Relaxed surfaces of NaTaB2O6 (R-3)

Miller indices refer to the conventional cell with roughly a = 4.9 Å, c = 15.2 Å. A slab's termination, or an adsorbate's site, needn't be the most stable one. Unless it was free, the lattice is the bulk crystal's, which may come from another functional.

A (0001) slab (12 B, 6 Na, 36 O and 6 Ta atoms), relaxed in r2SCAN:
60
Lattice="4.9032 0 0 0 8.4927 0 0 0 30.6542" pbc="T T F"
Na 0.01 8.481 7.949
O 2.06 8.384 8.847
O 3.977 1.806 8.858
O 1.313 2.509 8.892
B 4.889 2.832 8.903
O 3.806 6.801 8.924
B 2.469 7.073 8.937
O 4.481 4.121 8.962
O 1.535 6.089 8.966
Ta 2.44 1.454 10.065
Ta 0.014 5.622 10.088
O 3.545 0.243 11.191
O 0.88 1.038 11.196
O 2.935 2.961 11.209
B 2.462 4.256 11.238
B 4.893 8.478 11.228
O 1.11 4.473 11.263
O 3.336 5.304 11.253
O 0.455 7.197 11.253
Na 0.002 2.827 12.715
Na 2.451 7.08 12.69
O 1.565 0.367 14.172
O 3.801 1.171 14.171
B 2.451 1.415 14.172
O 1.988 2.706 14.17
O 4.021 4.612 14.178
O 1.351 5.423 14.18
B 0 5.662 14.177
O 4.435 6.951 14.183
Ta 0 0 15.327
Ta 2.452 4.246 15.327
O 0.468 1.542 16.471
B 0 2.831 16.477
O 3.552 3.07 16.475
O 0.883 3.881 16.476
O 2.916 5.786 16.484
B 2.452 7.078 16.482
O 1.102 7.322 16.483
O 3.338 8.125 16.482
Na 4.902 5.666 17.939
Na 2.452 1.412 17.964
B 0.011 0.014 19.426
O 4.448 1.296 19.401
O 1.568 3.188 19.402
O 3.794 4.02 19.392
B 2.441 4.237 19.417
O 1.968 5.531 19.445
O 4.024 7.455 19.458
O 1.358 8.25 19.463
Ta 4.889 2.87 20.566
Ta 2.463 7.039 20.59
B 2.434 1.42 21.717
O 1.097 1.691 21.73
O 3.368 2.404 21.688
O 0.422 4.371 21.692
O 2.843 0.109 21.807
B 0.015 5.661 21.751
O 3.591 5.984 21.763
O 0.926 6.686 21.797
Na 4.893 0.012 22.705

A (0001) slab (6 B, 3 Na, 18 O and 3 Ta atoms), relaxed in r2SCAN with the first 10 atoms held:
30
Lattice="4.9032 0 0 -2.4516 4.2463 0 0 0 29.1808" pbc="T T F"
O -0.884 1.782 12.702
O 1.35 2.589 12.702
B 0 2.831 12.701
O -0.466 4.121 12.702
Ta 2.452 1.415 13.854
B 0 0 15.006
O 3.553 0.242 15.005
O 0.884 1.049 15.005
O 2.918 2.956 15.005
Na 0 2.831 16.479
B 0 0 7.397
O -0.419 1.291 7.432
O 1.543 3.238 7.432
O -1.124 3.964 7.432
Ta 0 2.831 8.501
O 2.898 0.12 9.748
B 2.452 1.415 9.723
O 1.107 1.677 9.748
O 3.351 2.449 9.748
Na 0 0 10.974
B 2.452 1.415 18.042
O 1.579 0.362 18.086
O 3.8 1.187 18.086
O 1.975 2.697 18.086
Ta 0 0 19.166
O 0.424 1.529 20.406
B 0 2.831 20.381
O -1.34 3.114 20.406
O 0.915 3.849 20.406
Na 2.452 1.415 21.461
